Relaxed structures: PbBi2Te4 on antimonene

In the stack, the two sheets are strained by up to about 3% to share a cell.

The stack (Bi14Pb7Sb18Te28), relaxed in r2SCAN+rVV10:
67
Lattice="11.9687 0 0 -5.9844 10.3652 0 0 0 30.6071" pbc="T T F"
Sb 11.947 0.012 6.911
Sb 4.031 0.034 6.985
Sb 5.985 3.443 7.034
Sb 1.971 3.458 7.009
Sb 9.932 3.481 7.007
Sb 3.993 6.848 6.973
Sb -3.956 6.914 6.969
Sb 0.018 6.913 7.019
Sb 1.986 10.357 7.006
Sb -0.044 2.279 8.626
Sb 6.024 5.777 8.647
Sb 4.017 9.172 8.595
Sb -4 9.253 8.576
Sb 3.964 2.315 8.68
Sb 7.98 2.283 8.689
Sb 2.004 5.75 8.685
Sb -1.989 5.781 8.679
Sb -0.002 9.216 8.682
Te 5.449 1.155 12.333
Te 8.857 4.111 12.333
Te 4.564 5.598 12.346
Te 0.3 7.08 12.325
Te 1.201 2.648 12.352
Te -3.966 8.529 12.384
Te 3.716 10.075 12.372
Bi 0.309 0.176 14.014
Bi 7.998 1.66 13.997
Bi 3.732 3.131 13.992
Bi -0.545 4.62 13.978
Bi 7.149 6.079 14.003
Bi 2.863 7.565 13.99
Bi -1.386 9.053 13.992
Te 2.874 0.663 16.005
Te 10.577 2.144 16.001
Te 6.295 3.626 16.038
Te 2.02 5.114 15.996
Te -2.253 6.578 15.995
Te 5.437 8.071 15.991
Te 1.158 9.545 16.011
Pb 5.442 1.16 17.937
Pb 1.164 2.637 17.946
Pb 8.85 4.12 17.94
Pb 4.588 5.591 17.941
Pb 0.312 7.082 17.946
Pb -3.962 8.564 17.945
Pb 3.729 10.043 17.942
Te 0.31 0.171 19.871
Te 8.006 1.647 19.878
Te 3.729 3.135 19.878
Te -0.542 4.611 19.881
Te 7.151 6.094 19.876
Te 2.874 7.577 19.878
Te -1.403 9.052 19.879
Bi 2.876 0.663 21.89
Bi 10.568 2.147 21.888
Bi 6.294 3.626 21.89
Bi 2.016 5.105 21.886
Bi -2.252 6.588 21.887
Bi 5.437 8.067 21.889
Bi 1.167 9.546 21.887
Te 5.439 1.158 23.522
Te 1.164 2.637 23.522
Te 8.859 4.117 23.522
Te 4.587 5.601 23.522
Te 0.31 7.081 23.523
Te -3.965 8.562 23.521
Te 3.73 10.041 23.521
